Relaxed point defects in Nd2As4O9 (P-1)

Each is one defect in a periodic cell, named by the atoms that it adds and removes. Nearby atoms may have rearranged, and its site needn't be the most stable one. Unless it was free, the lattice is the bulk crystal's, which may come from another functional.

Nd in place of one O atom (As24Nd13O53, charge +6, atomic moments summing to 0.8 μB), loosely relaxed in r2SCAN:
90
Lattice="-2.6585 -5.751 -9.2656 -8.8332 7.4387 0.0516 0.4095 9.1345 -9.2496" pbc="T T T"
As -8.518 8.722 -17.947
O -8.837 9.062 -16.287
As -5.267 4.251 -15.811
O -2.498 0.701 -15.68
As -5.278 7.608 -15.3
O -4.017 3.236 -15.175
O -4.522 5.922 -15.235
Nd -9.428 6.87 -15.05
Nd -10.522 10.268 -15.021
O -6.376 4.059 -14.422
O -8.376 11.305 -14.356
O -6.587 7.419 -14.166
O -3.903 8.183 -14.161
O -9.192 8.673 -13.508
O -8.811 5.209 -13.323
Nd -5.056 2.17 -13.19
O -1.938 5.714 -13.164
O -2.686 2.153 -12.89
Nd -7.063 9.581 -12.874
Nd -8.074 13.105 -12.783
O -10.871 6.862 -12.738
Nd -6.49 5.567 -12.604
O -4.375 4.456 -12.499
O -6.183 11.715 -12.225
Nd -2.813 8.044 -12.071
As -10.309 8.567 -12.101
As -2.848 4.865 -11.894
As -9.943 5.438 -11.945
O -5.098 0.137 -11.753
O -8.751 10.862 -11.703
O -6.696 3.322 -11.595
O -0.354 7.719 -11.586
O -4.866 9.192 -11.461
O -7.298 7.636 -11.373
O -3.175 6.196 -10.825
O -4.577 -2.178 -10.716
O -8.581 12.976 -10.33
O -6.68 5.477 -10.164
As -5.075 -0.443 -10.121
As -9.32 11.326 -10.149
As -7.151 3.653 -9.948
As -0.167 7.263 -9.865
O -3.386 0.118 -9.794
As -4.679 9.403 -9.781
O -3.417 -4.532 -9.66
As -7.32 7.123 -9.732
O -7.284 15.166 -9.564
O -5.591 7.897 -9.167
O -5.734 3.111 -8.999
As -10.704 3.529 -8.951
O -8.084 10.546 -9.038
As -4.079 3.749 -8.797
As -2.089 -0.407 -8.714
As -6.427 10.988 -8.693
O -2.494 -2.22 -8.566
As -3.903 7.048 -8.36
O -6.49 12.706 -8.362
O -4.608 5.42 -8.178
O -10.868 3.052 -7.254
O -2.806 -0.189 -7.112
O -3.909 3.238 -7.134
O -6.14 10.535 -7.078
As -1.204 5.456 -6.797
O -4.203 7.496 -6.747
As -0.711 2.195 -6.601
As -8.037 5.517 -6.576
As -7.622 2.282 -6.462
Nd -2.592 -2.423 -6.163
O -0.288 3.964 -6.076
O -6.723 6.53 -6.139
O -7.118 4.026 -5.869
Nd -4.009 1.444 -5.773
O -8.216 8.832 -5.797
O -6.36 1.336 -5.66
Nd -4.802 5.206 -5.694
Nd -5.893 8.708 -5.473
O -2.269 5.673 -5.392
O -9.205 5.703 -5.187
O -1.783 1.935 -5.145
O -4.171 3.388 -4.153
O -4.57 6.992 -4.159
Nd -1.655 3.98 -3.808
Nd -9.023 7.969 -3.681
O -6.151 5.082 -3.307
O -6.825 7.791 -3.326
O -8.589 10.125 -3.069
As -5.207 3.583 -2.685
As -5.543 6.801 -2.679
O -2.339 1.08 -2.469
As -2.344 1.903 -0.893

Nd in place of one O atom (As24Nd13O53, charge -2, atomic moments summing to 0.6 μB), loosely relaxed in r2SCAN:
90
Lattice="-2.6585 -5.751 -9.2656 -8.8332 7.4387 0.0516 0.4095 9.1345 -9.2496" pbc="T T T"
As -8.42 8.592 -17.716
O -9.021 9.064 -16.161
As -5.403 4.052 -15.752
As -5.772 7.198 -15.774
O -2.602 0.68 -15.536
O -4.103 3.108 -15.098
O -4.811 5.719 -15.128
Nd -9.502 6.814 -14.988
Nd -10.618 10.272 -14.845
O -9.317 12.197 -14.846
O -6.939 7.244 -14.431
O -6.458 3.867 -14.312
O -9.261 8.665 -13.493
O -8.853 5.182 -13.22
Nd -5.101 2.154 -12.974
O -2.049 5.497 -12.978
Nd -7.031 9.51 -12.914
O -2.743 2.057 -12.789
Nd -6.355 5.633 -12.736
Nd -8.477 13.131 -12.659
O -10.878 6.842 -12.601
O -6.493 11.791 -12.59
O -4.702 9.605 -12.512
O -4.206 6.918 -12.359
O -4.403 4.368 -12.343
As -10.286 8.588 -12.011
As -9.962 5.43 -11.823
As -3.472 8.585 -11.838
O -8.865 10.595 -11.787
As -3.227 5.464 -11.691
O -6.796 3.315 -11.562
O -4.919 0.351 -11.433
O -7.091 7.634 -11.412
O -9.007 15.084 -11.336
O -8.508 12.681 -10.359
O -5.113 -1.892 -10.331
O -6.339 5.511 -10.286
As -8.872 11.032 -10.057
As -6.727 3.758 -9.9
As -4.944 -0.161 -9.758
As -6.931 7.182 -9.745
O -3.168 -0.288 -9.55
As -0.009 7.563 -9.622
O -7.177 10.353 -9.626
O -6.988 14.941 -9.587
O -5.074 3.167 -9.513
O -5.279 7.808 -9.392
As -2.507 -4.97 -9.145
O -4.123 -4.067 -8.767
As -3.614 3.827 -8.621
As -5.845 10.909 -8.568
As -3.882 7.193 -8.409
As -1.845 -0.456 -8.308
O -4.407 5.438 -8.206
O -6.43 12.61 -8.148
O -1.882 -2.187 -7.8
Nd -8.932 3.571 -7.538
As -6.446 1.893 -7.251
O -3.719 3.314 -6.966
O -6.305 10.413 -6.944
O -2.584 0.107 -6.823
O -4.363 7.54 -6.791
O -6.673 3.67 -6.728
As -1.307 5.416 -6.567
As -8.383 6.318 -6.479
As -0.845 2.227 -6.351
O -4.863 -0.954 -6.017
O -6.745 6.563 -5.987
O -0.313 3.981 -5.887
Nd -4.919 5.143 -5.763
O -6.731 1.11 -5.67
Nd -2.858 -2.155 -5.611
Nd -4.175 1.288 -5.452
O -8.387 8.816 -5.487
Nd -6.004 8.703 -5.284
O -2.331 5.636 -5.126
O -9.262 5.951 -4.964
O -1.935 2.144 -4.947
O -4.65 6.921 -4.064
O -2.818 -0.447 -4.014
O -4.348 3.476 -4.042
Nd -0.541 0.498 -3.405
Nd -1.789 3.962 -3.414
O -6.391 5.095 -3.353
O -6.98 7.76 -3.241
O -8.66 10.173 -2.903
As -5.561 3.549 -2.721
As -5.728 6.718 -2.644
O -2.252 1.643 -2.191
As -2.792 2.096 -0.606

As in place of one O atom (As25Nd12O53, charge +1), loosely relaxed in r2SCAN:
90
Lattice="-2.6585 -5.751 -9.2656 -8.8332 7.4387 0.0516 0.4095 9.1345 -9.2496" pbc="T T T"
As -8.512 8.724 -17.736
O -1.795 4.796 -16.16
O -8.941 9.13 -16.106
As -5.709 7.249 -15.801
As -5.378 4.01 -15.722
O -2.566 0.645 -15.484
O -4.808 5.748 -15.112
O -4.124 3.039 -15.024
Nd -9.402 6.862 -15.027
Nd -1.78 2.862 -14.754
O -6.833 7.386 -14.425
O -6.447 3.874 -14.301
O -8.433 11.28 -14.321
O -8.787 5.144 -13.379
O -9.234 8.635 -13.414
O -1.903 5.154 -13.239
Nd -5.112 2.169 -12.902
Nd -7.069 9.568 -12.92
Nd -6.28 5.656 -12.752
O -10.84 6.735 -12.75
Nd -8.249 13.056 -12.754
O -2.76 1.948 -12.701
O -4.701 9.44 -12.599
O -3.919 6.801 -12.531
O -4.346 4.322 -12.28
O -6.323 11.755 -12.349
As -9.898 5.299 -11.997
As -10.312 8.416 -12.009
As -3.387 8.514 -11.954
As -3.001 5.299 -11.836
O -6.841 3.379 -11.577
O -8.823 10.724 -11.599
O -7.023 7.68 -11.457
O -5.031 0.287 -11.393
O -8.985 15.085 -11.42
O -5.318 -1.948 -10.257
O -6.419 5.534 -10.291
O -8.366 12.886 -10.31
O -3.008 -0.744 -10.132
As -6.922 3.806 -9.903
As -8.895 11.148 -9.926
As -4.763 -0.272 -9.774
As -6.954 7.229 -9.776
As -8.906 14.549 -9.76
O -5.32 3.113 -9.389
O -5.294 7.828 -9.389
O -7.297 10.438 -9.442
O -7.248 15.154 -9.394
As -10.38 6.692 -9.003
O -3.948 -3.985 -8.819
As -2.177 -3.808 -8.554
As -5.816 11.037 -8.628
As -3.934 3.829 -8.508
As -3.974 7.092 -8.4
O -6.437 12.739 -8.21
O -4.727 5.445 -8.064
As -2.407 1.269 -8.01
O -2.26 -2.036 -7.947
O -6.085 10.545 -6.976
O -4.218 3.285 -6.854
O -4.326 7.58 -6.774
As -1.341 5.527 -6.607
As -7.764 2.322 -6.474
As -8.124 5.558 -6.516
As -0.892 2.201 -6.407
O -0.323 3.881 -6.397
O -4.742 -0.884 -6.163
O -6.789 6.537 -6.038
O -7.217 4.044 -5.866
O -6.49 1.375 -5.775
O -8.417 8.718 -5.805
Nd -2.932 -2.325 -5.6
Nd -4.885 5.222 -5.576
Nd -4.211 1.353 -5.357
Nd -5.991 8.71 -5.421
O -2.278 5.521 -5.104
O -9.272 5.675 -5.141
O -1.911 2.226 -5.002
O -2.755 -0.408 -4.173
O -4.645 6.993 -4.022
O -4.254 3.485 -3.894
Nd -0.515 0.412 -3.645
Nd -1.743 3.94 -3.312
O -7.011 7.771 -3.338
O -6.315 5.122 -3.247
O -8.597 10.05 -3.109
As -5.745 6.835 -2.617
As -5.434 3.618 -2.549
O -2.084 1.644 -2.237
As -2.694 1.98 -0.65

As in place of one O atom (As25Nd12O53, charge +3), loosely relaxed in r2SCAN:
90
Lattice="-2.6585 -5.751 -9.2656 -8.8332 7.4387 0.0516 0.4095 9.1345 -9.2496" pbc="T T T"
As -8.554 8.794 -17.788
O -1.726 4.843 -16.24
O -8.774 9.162 -16.112
As -5.251 4.011 -15.817
As -5.641 7.228 -15.777
O -2.421 0.731 -15.585
O -4.704 5.716 -15.166
O -3.996 3.047 -15.123
Nd -9.316 6.855 -15.037
Nd -10.512 10.286 -14.806
O -6.334 3.826 -14.397
O -6.817 7.297 -14.443
O -8.351 11.337 -14.361
O -8.732 5.156 -13.353
O -9.119 8.595 -13.38
O -1.862 5.56 -13.068
Nd -7.011 9.631 -13.131
Nd -4.984 2.112 -13.041
O -2.649 1.967 -12.796
Nd -6.231 5.546 -12.802
Nd -8.137 13.072 -12.773
O -10.788 6.763 -12.603
O -4.563 9.436 -12.633
O -4.216 4.304 -12.416
O -6.2 11.749 -12.342
O -4.201 6.804 -12.156
As -9.828 5.284 -11.955
As -10.243 8.464 -11.997
As -1.988 8.552 -11.952
As -3.026 5.343 -11.737
O -8.644 10.84 -11.659
O -6.634 3.332 -11.607
O -4.871 0.14 -11.546
O -6.531 7.895 -11.387
As -4.514 8.39 -11.26
O -4.607 -2.2 -10.509
O -6.676 5.558 -10.346
O -8.483 13.041 -10.326
As -7.247 3.767 -10.051
As -5.32 -0.486 -9.995
As -9.075 11.255 -10.039
As -7.264 7.219 -9.862
As -0.201 7.196 -9.709
O -7.447 15.267 -9.22
O -3.828 -4.454 -9.048
O -7.726 10.616 -9.04
O -4.014 0.102 -8.924
O -5.992 3.151 -8.921
As -4.252 3.569 -8.676
O -6.007 7.601 -8.677
As -6.006 11.1 -8.746
As -10.98 3.589 -8.63
As -2.318 -0.391 -8.533
As -4.265 7 -8.498
O -2.709 -2.164 -8.216
O -6.444 12.822 -8.244
O -4.664 5.277 -8.107
O -5.892 10.634 -7.073
O -4.099 3.092 -7.009
O -2.357 -0.035 -6.826
O -4.167 7.42 -6.834
As -0.767 2.33 -6.668
As -1.156 5.524 -6.689
As -7.692 2.364 -6.57
As -8.002 5.55 -6.568
O -0.234 4.017 -6.04
O -8.211 8.898 -6.027
O -4.737 -0.951 -5.912
O -6.41 1.403 -5.877
O -7.109 4.04 -5.935
O -6.724 6.517 -5.93
Nd -2.794 -2.292 -5.768
Nd -4.759 5.164 -5.657
Nd -5.839 8.709 -5.634
Nd -4.067 1.282 -5.546
O -2.206 5.655 -5.254
O -1.757 2.064 -5.166
O -9.171 5.641 -5.197
O -4.499 6.932 -4.119
O -4.124 3.446 -4.025
Nd -8.935 7.944 -4.034
Nd -1.577 3.958 -3.684
O -6.776 7.861 -3.396
O -6.207 5.113 -3.269
O -8.525 10.045 -3.122
As -5.558 6.833 -2.706
As -5.266 3.602 -2.645
O -1.981 1.196 -2.393
O -0.681 -1.241 -2.188
As -2.506 1.894 -0.773

As in place of one O atom (As25Nd12O53, charge +5), loosely relaxed in r2SCAN:
90
Lattice="-2.6585 -5.751 -9.2656 -8.8332 7.4387 0.0516 0.4095 9.1345 -9.2496" pbc="T T T"
As -5.91 7.202 -15.827
As -5.459 4.004 -15.679
O -2.414 0.842 -15.334
O -4.892 5.746 -15.146
O -4.158 3.094 -14.969
Nd -9.517 6.746 -14.729
O -8.645 11.291 -14.528
O -7.037 7.33 -14.427
Nd -1.987 2.929 -14.28
O -6.538 3.881 -14.265
O -1.985 5.278 -13.348
O -9.351 8.65 -13.235
O -8.939 5.091 -13.037
Nd -7.094 9.538 -12.913
Nd -5.231 2.152 -12.798
Nd -8.307 13.099 -12.775
Nd -6.289 5.668 -12.725
O -4.752 9.547 -12.668
O -6.385 11.765 -12.585
O -4.049 6.861 -12.543
O -2.869 1.908 -12.412
O -4.337 4.345 -12.333
O -10.875 6.699 -12.312
As -3.51 8.574 -11.958
As -3.057 5.411 -11.897
As -10.35 8.464 -11.731
O -8.848 10.921 -11.604
O -6.914 3.383 -11.537
As -9.66 5.57 -11.512
O -5.235 0.214 -11.382
O -6.992 7.698 -11.431
O -9.013 15.095 -11.417
O -11.006 4.403 -11.08
O -6.391 5.537 -10.25
O -4.791 -1.977 -10.218
O -8.298 13.024 -10.116
As -6.782 3.811 -9.875
As -8.853 11.203 -9.894
As -0.234 7.224 -9.816
As -5.034 -0.205 -9.7
As -6.951 7.246 -9.744
O -3.252 0.158 -9.606
O -5.158 3.124 -9.569
O -7.191 10.573 -9.543
O -3.662 -4.374 -9.273
As -10.933 3.84 -9.32
O -5.304 7.85 -9.342
As -6.057 13.735 -9.32
As -8.757 1.598 -9.058
O -7.261 15.186 -9.134
As -3.772 3.754 -8.603
As -1.954 -0.336 -8.485
O -8.014 0.105 -8.528
As -3.931 7.17 -8.392
As -5.84 10.876 -8.396
O -2.447 -2.191 -8.295
O -4.486 5.406 -8.189
O -6.347 12.718 -7.916
O -4.195 3.201 -7.002
O -2.552 0.011 -6.903
O -4.398 7.509 -6.75
O -6.392 10.455 -6.824
As -8.217 5.605 -6.567
As -7.801 2.371 -6.491
As -1.196 5.666 -6.457
As -0.801 2.41 -6.396
O -5.006 -0.885 -6.155
O -6.852 6.518 -6.057
O -7.295 4.034 -5.956
O -6.597 1.354 -5.865
O -0.323 4.128 -5.782
Nd -4.844 5.253 -5.756
Nd -3.074 -2.112 -5.733
Nd -4.181 1.311 -5.545
O -8.406 8.967 -5.476
Nd -6.07 8.653 -5.292
O -9.324 5.686 -5.165
O -1.95 2.225 -5.05
O -2.295 5.782 -5.06
O -2.854 -0.44 -4.163
O -4.278 3.544 -4.113
O -4.758 6.931 -3.963
Nd -0.682 0.395 -3.765
Nd -1.826 4.02 -3.416
O -7.167 7.696 -3.252
O -6.39 5.056 -3.137
As -5.392 3.443 -2.738
As -5.887 6.735 -2.638
O -2.174 1.739 -2.418
As -2.573 2.025 -0.754

As in place of one O atom (As25Nd12O53, charge -1), loosely relaxed in r2SCAN:
90
Lattice="-2.6585 -5.751 -9.2656 -8.8332 7.4387 0.0516 0.4095 9.1345 -9.2496" pbc="T T T"
As -8.604 8.791 -17.695
O -1.878 4.73 -16.303
O -8.85 9.171 -16.034
As -5.345 4.033 -15.774
As -5.701 7.29 -15.791
O -2.483 0.883 -15.522
O -4.792 5.751 -15.206
O -4.081 3.115 -15.037
Nd -9.42 6.916 -14.924
Nd -10.533 10.389 -14.681
O -6.433 3.879 -14.361
O -6.792 7.37 -14.389
O -8.33 11.291 -14.302
O -1.886 5.15 -13.311
O -8.779 5.181 -13.295
O -9.195 8.663 -13.321
Nd -5.099 2.131 -13.025
Nd -6.993 9.588 -12.928
Nd -6.262 5.622 -12.756
Nd -8.09 13.095 -12.801
O -2.739 1.972 -12.692
O -4.633 9.414 -12.594
O -10.781 6.797 -12.492
O -3.92 6.764 -12.547
O -4.328 4.289 -12.276
O -6.192 11.734 -12.171
As -3.333 8.46 -11.963
As -9.841 5.305 -11.855
As -2.966 5.281 -11.901
As -10.28 8.517 -11.911
O -6.806 3.328 -11.652
O -8.709 10.786 -11.608
O -5.018 0.236 -11.51
O -7.017 7.648 -11.465
O -4.759 -1.998 -10.334
O -6.495 5.451 -10.302
O -8.369 12.955 -10.301
As -7.099 3.738 -9.991
As -8.983 11.247 -9.967
As -5.406 -0.311 -9.904
As -0.159 7.19 -9.873
As -6.961 7.167 -9.794
O -5.259 7.686 -9.474
O -3.953 -4.534 -9.228
As -2.4 -0.775 -9.21
O -5.647 3.024 -9.195
O -7.532 10.514 -9.163
O -7.416 15.262 -9.207
O -3.938 0.161 -8.971
As -2.291 -3.988 -8.741
As -4.037 3.581 -8.607
As -5.935 11.141 -8.625
As -3.922 7.015 -8.46
O -2.852 -2.304 -8.271
O -4.562 5.303 -8.175
O -6.537 12.811 -8.138
As -1.389 0.031 -7.249
O -5.982 10.638 -6.959
O -4.178 3.12 -6.94
O -4.379 7.475 -6.859
As -8.383 5.751 -6.719
As -0.712 2.442 -6.573
As -1.172 5.574 -6.523
As -7.549 2.406 -6.395
O -6.916 6.61 -6.305
O -4.711 -0.911 -6.11
Nd -2.865 -2.327 -5.737
O -6.388 1.275 -5.708
O -0.215 4.235 -5.709
Nd -4.99 5.189 -5.723
O -6.961 3.922 -5.65
O -8.265 9.073 -5.647
Nd -5.993 8.715 -5.481
Nd -4.078 1.286 -5.369
O -1.857 2.235 -5.179
O -9.206 5.606 -5.112
O -2.293 5.767 -5.147
O -2.708 -0.496 -4.167
O -4.678 6.961 -4.124
O -4.213 3.525 -4.017
Nd -0.505 0.482 -3.786
Nd -1.641 3.983 -3.563
O -7.005 7.756 -3.414
O -6.268 5.119 -3.188
O -8.58 10.076 -2.893
As -5.722 6.858 -2.68
As -5.274 3.646 -2.588
O -2.237 1.66 -2.499
O -9.296 6.018 -2.228
As -2.662 1.998 -0.856

As in place of one O atom (As25Nd12O53, charge -3), loosely relaxed in r2SCAN:
90
Lattice="-2.6585 -5.751 -9.2656 -8.8332 7.4387 0.0516 0.4095 9.1345 -9.2496" pbc="T T T"
As -8.554 8.777 -17.706
O -1.901 4.571 -16.278
O -8.834 9.154 -16.05
As -5.716 7.115 -15.876
As -5.336 3.878 -15.679
O -2.428 0.849 -15.465
O -4.781 5.662 -15.176
O -4.074 3.007 -14.881
Nd -9.375 6.888 -14.945
Nd -10.499 10.348 -14.595
O -6.774 7.319 -14.451
O -6.42 3.85 -14.263
O -8.296 11.274 -14.314
O -8.791 5.143 -13.353
O -1.842 5.123 -13.314
O -9.135 8.606 -13.322
Nd -6.916 9.603 -13.04
O -4.567 9.468 -12.855
Nd -8.049 13.099 -12.85
Nd -5.048 2.103 -12.798
Nd -6.185 5.634 -12.74
O -3.898 6.742 -12.676
O -2.647 1.958 -12.605
O -10.765 6.754 -12.505
O -4.265 4.293 -12.198
O -6.158 11.733 -12.224
As -3.283 8.581 -12.117
As -9.864 5.216 -11.902
As -2.933 5.365 -11.913
As -10.2 8.436 -11.891
O -8.647 10.741 -11.628
O -6.721 3.381 -11.516
O -6.878 7.737 -11.534
O -4.737 0.4 -11.126
O -4.729 -2.319 -10.444
O -6.503 5.58 -10.294
O -8.34 12.933 -10.344
As -8.973 11.238 -10.011
As -7.201 3.906 -9.923
As -0.124 7.184 -9.922
As -7.019 7.298 -9.846
As -4.768 -0.074 -9.404
As -2.45 -1.069 -9.296
O -5.443 7.903 -9.276
O -7.358 15.222 -9.26
O -7.564 10.528 -9.114
O -5.967 3.23 -8.838
As -11.034 3.295 -8.671
As -5.921 11.105 -8.656
As -4.151 3.232 -8.622
O -4.189 1.388 -8.394
As -4 7.102 -8.427
O -2.982 -2.552 -8.288
O -6.48 12.795 -8.161
O -4.564 5.489 -8.145
As -1.461 -0.022 -7.428
O -5.938 10.626 -6.981
O -4.07 3.33 -6.865
As -8.412 5.805 -6.812
O -4.305 7.61 -6.763
As -7.561 2.456 -6.452
As -0.75 2.514 -6.541
As -1.193 5.632 -6.414
O -4.732 -1.015 -6.328
O -6.947 6.657 -6.327
O -6.381 1.287 -5.863
Nd -2.883 -2.414 -5.784
Nd -4.052 1.215 -5.764
O -0.215 4.198 -5.758
Nd -4.978 5.242 -5.798
O -8.29 9.063 -5.731
O -6.921 3.914 -5.649
Nd -5.984 8.727 -5.477
O -1.876 2.228 -5.161
O -9.207 5.583 -5.192
O -2.179 5.803 -4.948
O -2.68 -0.546 -4.336
O -4.171 3.658 -3.958
O -4.632 6.948 -4.038
Nd -9.346 7.869 -3.828
Nd -1.732 3.94 -3.422
O -6.997 7.763 -3.432
O -6.304 5.141 -3.124
O -8.621 10.027 -2.997
As -5.26 3.662 -2.568
As -5.736 6.861 -2.646
O -2.326 1.318 -2.55
O -9.27 5.985 -2.284
As -2.54 1.788 -0.861
O -1.03 0.92 -0.187

As in place of one O atom (As25Nd12O53, charge +2, atomic moments summing to 0.6 μB), loosely relaxed in r2SCAN:
90
Lattice="-2.6585 -5.751 -9.2656 -8.8332 7.4387 0.0516 0.4095 9.1345 -9.2496" pbc="T T T"
As -8.501 8.741 -17.728
O -1.795 4.824 -16.133
O -8.954 9.147 -16.106
As -5.694 7.274 -15.8
As -5.371 4.022 -15.722
O -2.57 0.673 -15.465
O -4.805 5.765 -15.113
O -4.116 3.06 -15.014
Nd -9.393 6.882 -15.025
Nd -2.538 6.786 -14.791
Nd -1.781 2.872 -14.727
O -6.808 7.414 -14.42
O -6.44 3.88 -14.304
O -8.438 11.284 -14.298
O -8.781 5.162 -13.383
O -9.238 8.639 -13.402
O -1.904 5.134 -13.193
Nd -5.118 2.173 -12.91
Nd -7.075 9.56 -12.905
O -2.764 1.948 -12.673
Nd -6.283 5.661 -12.746
O -10.847 6.742 -12.734
Nd -8.246 13.054 -12.733
O -4.707 9.439 -12.57
O -3.914 6.796 -12.505
O -6.326 11.748 -12.306
O -4.359 4.316 -12.243
As -9.924 5.27 -12.03
As -10.314 8.409 -12.001
As -3.389 8.509 -11.928
As -3.008 5.283 -11.794
O -6.871 3.384 -11.607
O -8.833 10.697 -11.567
O -5.041 0.261 -11.422
O -7.038 7.673 -11.448
O -8.988 15.074 -11.408
O -5.243 -1.964 -10.273
O -6.456 5.52 -10.279
O -8.414 12.872 -10.278
O -2.985 -0.639 -10.135
As -7.032 3.805 -9.938
As -8.864 11.127 -9.905
As -4.774 -0.263 -9.793
As -6.984 7.216 -9.768
As -8.906 14.569 -9.739
O -5.331 7.809 -9.357
O -7.289 10.438 -9.401
O -7.23 15.139 -9.419
O -5.481 3.076 -9.323
As -10.374 6.609 -9.031
O -3.935 -4.018 -8.823
As -5.789 11.053 -8.608
As -2.187 -3.782 -8.52
As -1.991 1.585 -8.464
As -4.051 3.799 -8.535
As -4.001 7.062 -8.395
O -6.42 12.749 -8.206
O -4.773 5.414 -8.042
O -2.336 -1.965 -7.91
O -6.056 10.558 -6.961
O -4.221 3.2 -6.89
O -4.319 7.55 -6.765
As -1.327 5.549 -6.615
As -7.777 2.318 -6.461
As -8.124 5.551 -6.501
As -0.806 2.249 -6.429
O -0.263 3.913 -6.334
O -4.71 -0.86 -6.172
O -6.789 6.526 -6.018
O -7.222 4.037 -5.856
O -6.505 1.369 -5.754
O -8.392 8.692 -5.846
Nd -4.89 5.2 -5.572
Nd -5.97 8.703 -5.415
Nd -4.253 1.342 -5.307
O -1.936 2.149 -5.131
O -2.292 5.51 -5.134
O -9.277 5.67 -5.128
O -2.765 -0.408 -4.156
O -4.644 6.978 -4.031
O -4.255 3.457 -3.893
Nd -0.507 0.38 -3.66
Nd -1.765 3.925 -3.361
O -7.008 7.769 -3.329
O -6.306 5.11 -3.24
O -8.618 10.051 -3.241
As -5.736 6.832 -2.616
As -5.429 3.617 -2.53
O -2.057 1.636 -2.257
As -2.673 1.974 -0.669

As in place of one O atom (As25Nd12O53, charge +4, atomic moments summing to 0.6 μB), loosely relaxed in r2SCAN:
90
Lattice="-2.6585 -5.751 -9.2656 -8.8332 7.4387 0.0516 0.4095 9.1345 -9.2496" pbc="T T T"
As -8.487 8.768 -17.756
O -1.703 4.837 -16.263
O -8.746 9.135 -16.085
As -5.254 3.999 -15.832
As -5.656 7.226 -15.78
O -2.425 0.716 -15.635
O -4.713 5.706 -15.193
O -3.993 3.047 -15.138
Nd -9.331 6.834 -15.037
Nd -10.521 10.269 -14.823
O -6.329 3.815 -14.404
O -6.82 7.288 -14.435
O -8.37 11.352 -14.383
O -8.751 5.138 -13.354
O -9.128 8.575 -13.379
Nd -7.044 9.649 -13.194
Nd -4.984 2.104 -13.052
O -1.872 5.56 -13.091
O -2.653 1.959 -12.817
Nd -6.249 5.516 -12.827
Nd -8.141 13.061 -12.772
O -4.63 9.439 -12.702
O -10.8 6.753 -12.601
O -4.22 4.294 -12.411
O -6.209 11.751 -12.373
O -4.225 6.806 -12.228
As -9.842 5.277 -11.952
As -10.258 8.457 -12
As -3.033 5.346 -11.766
As -1.915 8.507 -11.812
O -8.644 10.839 -11.667
O -6.646 3.35 -11.606
O -4.861 0.148 -11.541
O -6.456 7.984 -11.352
As -4.601 8.366 -11.37
O -4.615 -2.202 -10.503
O -6.657 5.607 -10.355
O -8.452 13.024 -10.308
As -5.313 -0.461 -9.986
As -7.237 3.791 -10.047
As -9.065 11.23 -10.039
As -7.218 7.245 -9.819
As -0.117 7.137 -9.605
O -7.374 15.249 -9.211
O -3.845 -4.436 -9.01
O -7.719 10.599 -9.036
O -3.999 0.108 -8.917
O -5.979 3.168 -8.931
As -10.971 3.581 -8.652
As -4.241 3.596 -8.691
O -5.944 7.656 -8.68
As -5.996 11.079 -8.747
As -2.3 -0.38 -8.528
As -4.212 7.006 -8.48
O -2.676 -2.164 -8.243
O -6.414 12.807 -8.245
O -4.675 5.3 -8.123
O -5.885 10.622 -7.071
O -4.086 3.117 -7.023
O -2.354 -0.053 -6.814
O -4.144 7.408 -6.812
As -1.175 5.51 -6.694
As -0.788 2.318 -6.647
As -7.72 2.395 -6.601
As -8.038 5.579 -6.553
O -0.264 4.006 -6.024
O -8.214 8.903 -6.013
O -4.74 -0.958 -5.928
O -6.431 1.433 -5.925
O -7.143 4.065 -5.947
O -6.748 6.534 -5.922
Nd -2.809 -2.325 -5.81
Nd -4.777 5.171 -5.661
Nd -4.094 1.295 -5.592
Nd -5.832 8.712 -5.638
O -9.195 5.667 -5.16
O -2.206 5.668 -5.25
O -1.767 2.03 -5.131
O -4.504 6.931 -4.115
O -4.132 3.449 -4.038
Nd -8.901 7.956 -4.035
Nd -1.588 3.971 -3.686
O -6.773 7.877 -3.382
O -6.218 5.119 -3.273
O -8.551 10.037 -3.096
As -5.278 3.6 -2.659
As -5.558 6.832 -2.702
O -2.031 1.119 -2.308
O -0.672 -1.228 -2.104
As -2.53 1.939 -0.692
